Relaxed structures from a DFT study of interstitial B at the 1/2⟨111⟩ edge dislocation in W (Im-3m)

They can include metastable forms and reference structures, such as a clean host or a free molecule. Learned potentials proposed many of the starting structures, and made any amorphous part.

The defect in the dipole's cell (BW609), relaxed in PBEsol with the first 425 atoms held:
610
Lattice="39.8148 0 0 0.4843 31.2347 -2.5757 0 0 7.7272" pbc="T T T"
W 19.298 15.622 -1.289
W 0.711 15.689 -1.291
W 3.355 15.82 -1.294
W 16.659 15.759 -1.286
W 6.01 15.929 -1.294
W 14.012 15.882 -1.284
W 8.679 15.984 -1.291
W 11.351 15.967 -1.287
W 0.592 20.234 -1.29
W 3.272 20.339 -1.292
W 16.762 20.297 -1.286
W 5.967 20.417 -1.292
W 11.377 20.444 -1.288
W 14.076 20.389 -1.286
W 8.672 20.455 -1.29
W 0.388 24.712 -1.285
W 3.152 24.807 -1.289
W 16.925 24.777 -1.291
W 5.909 24.88 -1.291
W 8.663 24.918 -1.29
W 11.415 24.911 -1.289
W 14.168 24.861 -1.289
W 40.011 29.091 -1.287
W 3.028 29.21 -1.289
W 17.08 29.177 -1.29
W 5.849 29.31 -1.29
W 14.257 29.289 -1.29
W 8.653 29.368 -1.291
W 11.45 29.361 -1.29
W 5.374 9.097 -0.057
W 7.901 9.272 -0.063
W 0.574 0.068 -0.001
W 17.627 0.074 -0.002
W 3.426 0.197 -0.001
W 14.772 0.211 -0.003
W 6.273 0.311 -0.003
W 11.928 0.324 0
W 9.102 0.365 -0.002
W 26.237 4.12 -0.001
W 29.012 4.095 0
W 31.789 4.123 0.001
W 23.455 4.192 0
W 34.573 4.195 0
W 20.657 4.295 0.002
W 37.372 4.295 -0.003
W 0.37 4.408 -0.006
W 17.84 4.415 0.005
W 3.21 4.536 -0.01
W 14.991 4.553 0.006
W 6.105 4.687 -0.01
W 12.079 4.715 -0.001
W 9.093 4.819 0
W 23.569 8.638 -0.002
W 26.292 8.576 -0.002
W 29.019 8.553 -0.001
W 31.748 8.574 0.001
W 34.474 8.634 0.002
W 20.855 8.729 0.001
W 37.193 8.722 -0.002
W 18.154 8.838 0.008
W 39.901 8.827 -0.008
W 2.76 8.949 -0.023
W 15.489 8.968 0.026
W 10.375 9.293 0.041
W 31.713 13.048 0.002
W 23.664 13.137 -0.005
W 26.338 13.055 -0.004
W 34.39 13.124 0.003
W 37.052 13.234 0.002
W 21.007 13.252 -0.003
W 18.364 13.384 -0.001
W 39.701 13.363 0
W 2.523 13.502 -0.004
W 15.731 13.528 0.002
W 5.157 13.643 -0.005
W 7.801 13.742 -0.004
W 13.098 13.666 0.002
W 10.452 13.753 0
W 18.472 17.949 0.001
W 39.592 17.923 -0.003
W 2.43 18.047 -0.005
W 5.097 18.148 -0.005
W 15.82 18.071 0.002
W 7.779 18.21 -0.003
W 10.468 18.217 0
W 13.151 18.166 0.002
W 2.308 22.552 -0.002
W 5.031 22.632 -0.004
W 15.933 22.578 -0.001
W 7.758 22.681 -0.003
W 10.486 22.687 -0.001
W 13.212 22.651 0
W 2.158 26.983 0
W 16.072 27.02 -0.002
W 4.952 27.076 -0.002
W 7.733 27.134 -0.003
W 10.508 27.145 -0.002
W 13.285 27.104 -0.001
W 38.972 31.217 -0.001
W 12.895 9.13 0.063
W 7.845 6.914 1.249
W 22.458 2.027 1.288
W 36.509 2.071 1.286
W 19.623 2.152 1.289
W 39.346 2.193 1.285
W 2.385 2.325 1.284
W 16.77 2.29 1.288
W 13.895 2.44 1.286
W 5.261 2.468 1.286
W 8.141 2.579 1.282
W 11.014 2.568 1.288
W 28.098 6.325 1.287
W 30.85 6.332 1.288
W 22.591 6.436 1.289
W 25.346 6.362 1.287
W 33.605 6.383 1.288
W 19.829 6.534 1.292
W 36.365 6.465 1.286
W 17.058 6.646 1.3
W 39.13 6.564 1.281
W 2.091 6.674 1.271
W 4.908 6.789 1.259
W 14.248 6.765 1.31
W 11.331 6.902 1.325
W 25.418 10.831 1.284
W 28.12 10.79 1.286
W 30.826 10.796 1.288
W 33.528 10.847 1.29
W 22.728 10.913 1.284
W 36.219 10.936 1.29
W 20.054 11.022 1.287
W 38.894 11.047 1.287
W 17.401 11.149 1.293
W 1.731 11.175 1.279
W 4.355 11.326 1.27
W 14.775 11.3 1.302
W 6.958 11.479 1.267
W 9.565 11.543 1.288
W 12.173 11.461 1.306
W 36.124 15.464 1.291
W 20.178 15.576 1.285
W 38.766 15.598 1.287
W 1.592 15.734 1.284
W 17.539 15.714 1.289
W 14.896 15.844 1.292
W 4.239 15.86 1.281
W 12.24 15.945 1.29
W 6.899 15.955 1.283
W 9.57 15.986 1.287
W 1.483 20.271 1.284
W 17.653 20.261 1.288
W 4.169 20.369 1.283
W 6.868 20.435 1.285
W 12.278 20.431 1.289
W 14.973 20.361 1.29
W 9.574 20.457 1.287
W 1.309 24.746 1.289
W 17.845 24.745 1.283
W 4.072 24.835 1.286
W 15.086 24.836 1.286
W 6.828 24.898 1.285
W 9.58 24.921 1.286
W 12.332 24.899 1.287
W 1.141 29.131 1.288
W 18.025 29.135 1.285
W 3.97 29.246 1.286
W 6.786 29.336 1.285
W 12.383 29.343 1.285
W 15.196 29.255 1.286
W 9.586 29.374 1.285
W 3.644 8.994 2.544
W 6.228 9.16 2.504
W 8.746 9.3 2.54
W 18.579 0.028 2.575
W 1.525 0.112 2.575
W 4.377 0.238 2.574
W 15.724 0.166 2.573
W 7.218 0.338 2.571
W 12.874 0.291 2.574
W 10.042 0.362 2.574
W 27.163 4.106 2.575
W 29.937 4.099 2.576
W 32.716 4.143 2.576
W 24.384 4.164 2.575
W 35.505 4.226 2.575
W 21.591 4.258 2.577
W 38.308 4.331 2.572
W 1.313 4.449 2.568
W 18.781 4.373 2.579
W 15.946 4.505 2.583
W 4.167 4.583 2.566
W 7.089 4.737 2.574
W 13.058 4.661 2.581
W 10.076 4.81 2.566
W 24.476 8.614 2.573
W 27.2 8.563 2.574
W 29.928 8.555 2.576
W 32.656 8.59 2.577
W 21.758 8.696 2.575
W 35.381 8.661 2.577
W 19.052 8.8 2.581
W 38.098 8.755 2.572
W 0.982 8.865 2.564
W 16.375 8.921 2.593
W 13.754 9.07 2.625
W 11.222 9.255 2.642
W 24.554 13.105 2.571
W 32.607 13.068 2.578
W 21.891 13.211 2.572
W 35.28 13.158 2.579
W 19.244 13.339 2.574
W 37.936 13.276 2.577
W 0.766 13.408 2.574
W 16.608 13.479 2.577
W 3.401 13.55 2.571
W 13.976 13.623 2.578
W 6.037 13.683 2.571
W 11.336 13.732 2.577
W 8.685 13.758 2.573
W 19.353 17.905 2.576
W 0.66 17.966 2.572
W 16.705 18.033 2.577
W 3.317 18.084 2.57
W 14.043 18.138 2.578
W 5.99 18.174 2.571
W 8.675 18.219 2.573
W 11.364 18.205 2.576
W 0.498 22.487 2.577
W 16.838 22.548 2.574
W 3.215 22.581 2.572
W 14.12 22.63 2.576
W 5.939 22.653 2.572
W 8.667 22.688 2.573
W 11.395 22.68 2.575
W 40.102 26.911 2.577
W 3.09 27.016 2.574
W 17.005 26.986 2.572
W 5.88 27.1 2.573
W 8.658 27.144 2.573
W 11.433 27.137 2.574
W 14.212 27.08 2.574
W 37.07 31.13 2.574
W 20.015 31.216 2.575
W 3.022 6.712 3.841
W 5.87 6.835 3.829
W 5.223 11.382 3.842
W 7.826 11.514 3.846
W 34.625 1.996 3.863
W 20.57 2.109 3.864
W 37.454 2.111 3.861
W 0.48 2.236 3.86
W 17.724 2.243 3.864
W 3.342 2.372 3.86
W 14.856 2.39 3.862
W 6.223 2.512 3.862
W 11.973 2.532 3.86
W 9.099 2.584 3.859
W 26.263 6.345 3.862
W 29.015 6.322 3.863
W 31.768 6.345 3.864
W 23.51 6.408 3.863
W 34.524 6.407 3.863
W 20.75 6.499 3.866
W 37.286 6.497 3.86
W 0.238 6.599 3.854
W 17.984 6.607 3.872
W 15.193 6.724 3.884
W 8.96 6.919 3.85
W 12.319 6.864 3.899
W 26.318 10.813 3.861
W 29.022 10.786 3.862
W 31.728 10.808 3.864
W 23.624 10.882 3.859
W 34.427 10.874 3.866
W 20.943 10.983 3.861
W 37.113 10.971 3.865
W 18.283 11.105 3.866
W 39.78 11.088 3.86
W 2.609 11.222 3.852
W 15.648 11.246 3.874
W 13.041 11.413 3.883
W 10.437 11.53 3.874
W 21.058 15.53 3.86
W 37.005 15.508 3.865
W 39.646 15.643 3.862
W 18.419 15.668 3.863
W 2.473 15.778 3.858
W 15.778 15.802 3.867
W 5.124 15.897 3.857
W 13.127 15.916 3.867
W 7.788 15.974 3.86
W 10.46 15.981 3.864
W 39.518 20.195 3.863
W 2.377 20.306 3.859
W 15.868 20.331 3.865
W 5.068 20.395 3.859
W 7.77 20.447 3.861
W 13.178 20.412 3.865
W 10.476 20.453 3.863
W 2.231 24.778 3.863
W 16.005 24.808 3.861
W 4.99 24.859 3.861
W 7.746 24.911 3.861
W 10.498 24.919 3.862
W 13.25 24.882 3.862
W 39.063 29.049 3.864
W 18.971 29.092 3.86
W 2.086 29.171 3.863
W 16.137 29.217 3.861
W 4.91 29.28 3.861
W 13.319 29.319 3.861
W 7.72 29.356 3.861
W 10.518 29.371 3.861
W 16.676 0.12 5.149
W 5.325 0.277 5.149
W 13.822 0.253 5.149
W 8.161 0.356 5.148
W 36.438 4.259 5.149
W 39.246 4.369 5.146
W 2.259 4.491 5.142
W 5.133 4.634 5.141
W 11.078 4.768 5.137
W 25.384 8.593 5.149
W 39.001 8.79 5.146
W 1.873 8.905 5.135
W 4.513 9.043 5.108
W 7.064 9.223 5.073
W 25.445 13.078 5.147
W 22.777 13.173 5.147
W 20.125 13.295 5.148
W 1.645 13.455 5.149
W 4.278 13.598 5.146
W 6.918 13.717 5.147
W 38.711 17.879 5.149
W 1.544 18.008 5.147
W 4.206 18.118 5.146
W 6.884 18.195 5.147
W 17.742 22.515 5.148
W 4.122 22.608 5.147
W 6.848 22.669 5.148
W 17.939 26.949 5.147
W 6.806 27.119 5.148
W 9.583 27.148 5.149
W 15.141 27.052 5.149
W 39.438 0.025 5.15
W 2.475 0.155 5.151
W 10.984 0.347 5.151
W 25.311 4.14 5.151
W 28.088 4.098 5.151
W 30.863 4.108 5.152
W 22.524 4.224 5.152
W 33.644 4.167 5.151
W 19.72 4.334 5.154
W 16.896 4.459 5.158
W 14.028 4.606 5.156
W 8.095 4.783 5.159
W 28.11 8.556 5.15
W 30.838 8.562 5.152
W 33.565 8.611 5.153
W 22.663 8.666 5.15
W 36.287 8.69 5.151
W 19.952 8.763 5.154
W 17.263 8.878 5.163
W 14.616 9.017 5.187
W 12.057 9.2 5.225
W 9.556 9.3 5.156
W 33.499 13.094 5.154
W 36.167 13.195 5.154
W 38.819 13.319 5.152
W 17.486 13.431 5.151
W 14.854 13.577 5.154
W 12.218 13.703 5.154
W 9.568 13.762 5.15
W 17.589 17.992 5.153
W 14.932 18.106 5.154
W 9.572 18.221 5.15
W 12.259 18.189 5.153
W 1.403 22.52 5.151
W 15.027 22.606 5.151
W 9.577 22.69 5.15
W 12.304 22.668 5.151
W 1.223 26.947 5.152
W 4.022 27.047 5.15
W 12.358 27.123 5.15
W 38.021 31.173 5.15
W 35.567 2.032 6.438
W 21.515 2.067 6.44
W 18.675 2.197 6.44
W 38.399 2.151 6.436
W 1.431 2.28 6.436
W 15.814 2.339 6.439
W 4.301 2.42 6.437
W 12.933 2.49 6.436
W 7.182 2.55 6.436
W 10.057 2.582 6.439
W 27.181 6.332 6.438
W 29.933 6.325 6.439
W 24.428 6.383 6.439
W 32.686 6.362 6.44
W 35.444 6.435 6.438
W 21.671 6.467 6.441
W 38.208 6.53 6.435
W 1.163 6.636 6.426
W 18.907 6.569 6.446
W 3.961 6.749 6.413
W 6.849 6.882 6.393
W 27.219 10.799 6.437
W 29.924 10.788 6.439
W 32.629 10.825 6.441
W 21.835 10.947 6.436
W 24.52 10.855 6.435
W 35.324 10.903 6.442
W 38.005 11.008 6.439
W 0.849 11.131 6.433
W 19.167 11.063 6.44
W 16.523 11.196 6.447
W 3.483 11.273 6.424
W 6.089 11.435 6.417
W 8.694 11.537 6.429
W 37.886 15.553 6.44
W 16.128 6.685 6.456
W 13.293 6.811 6.466
W 10.273 6.922 6.451
W 13.906 11.357 6.457
W 11.304 11.501 6.455
W 29.905 19.708 -1.299
W 27.294 19.757 -1.311
W 32.516 19.806 -1.286
W 24.689 19.891 -1.303
W 22.068 20.044 -1.292
W 35.122 19.967 -1.285
W 37.752 20.108 -1.288
W 19.426 20.178 -1.288
W 25.218 24.432 -1.284
W 31.826 24.357 -1.254
W 34.672 24.491 -1.273
W 22.43 24.559 -1.292
W 37.448 24.606 -1.282
W 19.673 24.675 -1.292
W 28.543 28.631 -1.283
W 31.419 28.688 -1.29
W 25.657 28.759 -1.266
W 34.307 28.833 -1.29
W 22.769 28.917 -1.282
W 37.171 28.967 -1.287
W 19.914 29.052 -1.288
W 28.242 24.326 -1.245
W 26.539 22.057 -0.056
W 29.024 13.024 -0.003
W 26.38 17.547 -0.008
W 29.027 17.486 -0.008
W 31.681 17.523 -0.008
W 34.321 17.642 -0.002
W 23.745 17.671 -0.004
W 21.112 17.811 -0.001
W 36.953 17.784 -0.002
W 29.047 21.943 -0.048
W 31.546 22.009 0.042
W 23.966 22.226 -0.02
W 34.1 22.198 0.022
W 36.736 22.334 0.007
W 21.319 22.363 -0.006
W 39.416 22.449 0.002
W 18.638 22.477 -0.003
W 30.533 26.459 -0.03
W 33.497 26.62 0.005
W 24.53 26.656 0.002
W 21.68 26.793 -0.002
W 36.354 26.756 0.004
W 18.869 26.914 -0.004
W 39.169 26.875 0.002
W 27.615 30.882 0.005
W 30.431 30.872 0.007
W 24.776 30.99 0.008
W 33.268 30.966 0
W 21.918 31.129 0.004
W 36.122 31.091 -0.002
W 27.505 26.449 0.06
W 29.906 24.25 1.209
W 26.158 24.378 1.241
W 25.28 1.921 1.29
W 28.078 1.863 1.29
W 30.871 1.883 1.289
W 33.683 1.963 1.288
W 25.47 15.331 1.281
W 28.136 15.266 1.282
W 30.807 15.269 1.285
W 33.473 15.344 1.289
W 22.82 15.443 1.283
W 28.163 19.72 1.268
W 30.783 19.713 1.278
W 25.558 19.846 1.272
W 33.384 19.858 1.294
W 22.944 19.997 1.28
W 35.996 20.017 1.289
W 20.309 20.135 1.286
W 38.636 20.151 1.287
W 32.804 24.407 1.303
W 23.356 24.52 1.277
W 35.602 24.531 1.299
W 20.59 24.637 1.283
W 38.368 24.643 1.293
W 29.495 28.621 1.302
W 26.627 28.692 1.308
W 32.381 28.733 1.283
W 23.728 28.863 1.297
W 35.264 28.879 1.286
W 20.863 29.008 1.288
W 38.12 29.01 1.289
W 27.384 22.04 2.514
W 24.822 22.179 2.547
W 27.232 13.039 2.572
W 29.92 13.024 2.574
W 27.262 17.52 2.568
W 29.914 17.485 2.57
W 24.623 17.628 2.57
W 32.563 17.556 2.572
W 35.199 17.69 2.575
W 21.99 17.764 2.573
W 37.832 17.831 2.574
W 29.879 21.892 2.564
W 32.393 22.082 2.608
W 34.974 22.245 2.593
W 22.203 22.317 2.565
W 19.533 22.44 2.572
W 37.625 22.374 2.581
W 28.543 26.274 2.616
W 31.555 26.508 2.562
W 25.486 26.593 2.58
W 34.46 26.671 2.58
W 22.621 26.752 2.572
W 37.294 26.798 2.58
W 19.802 26.876 2.572
W 25.726 30.945 2.582
W 28.555 30.858 2.582
W 31.373 30.893 2.581
W 34.219 31.007 2.574
W 22.872 31.081 2.582
B 28.875 23.788 3.293
W 26.429 19.807 3.837
W 26.216 1.895 3.866
W 29.008 1.861 3.867
W 31.806 1.904 3.865
W 23.402 1.99 3.866
W 26.357 15.302 3.856
W 29.025 15.259 3.859
W 31.697 15.287 3.862
W 23.702 15.402 3.857
W 34.358 15.38 3.866
W 29.034 19.704 3.855
W 31.647 19.761 3.865
W 23.818 19.947 3.852
W 34.25 19.916 3.867
W 21.19 20.09 3.86
W 36.872 20.063 3.865
W 18.539 20.219 3.864
W 26.884 24.317 3.89
W 30.992 24.291 3.895
W 24.222 24.474 3.862
W 33.754 24.453 3.88
W 21.501 24.599 3.856
W 36.529 24.57 3.874
W 18.756 24.71 3.86
W 39.287 24.678 3.867
W 27.586 28.638 3.866
W 30.453 28.631 3.868
W 24.693 28.807 3.877
W 33.343 28.78 3.86
W 36.217 28.925 3.864
W 21.816 28.962 3.867
W 28.127 13.028 5.148
W 28.143 17.497 5.143
W 30.797 17.501 5.146
W 25.5 17.584 5.144
W 33.442 17.598 5.147
W 22.867 17.716 5.147
W 36.075 17.737 5.15
W 28.225 21.999 5.08
W 25.681 22.107 5.116
W 23.082 22.27 5.14
W 20.428 22.401 5.147
W 20.739 26.835 5.149
W 35.169 31.048 5.149
W 30.816 13.033 5.152
W 20.232 17.857 5.152
W 30.714 21.965 5.187
W 33.241 22.141 5.183
W 35.851 22.292 5.163
W 38.519 22.412 5.156
W 29.504 26.381 5.164
W 26.478 26.546 5.195
W 32.535 26.57 5.165
W 23.567 26.707 5.159
W 35.406 26.716 5.158
W 38.234 26.837 5.155
W 26.674 30.907 5.153
W 29.493 30.858 5.155
W 32.319 30.928 5.152
W 23.824 31.036 5.158
W 20.966 31.174 5.153
W 27.148 1.875 6.441
W 29.94 1.869 6.441
W 32.744 1.932 6.44
W 24.343 1.953 6.441
W 27.245 15.281 6.433
W 29.916 15.259 6.435
W 32.586 15.312 6.439
W 24.585 15.364 6.432
W 35.242 15.42 6.441
W 21.938 15.485 6.435
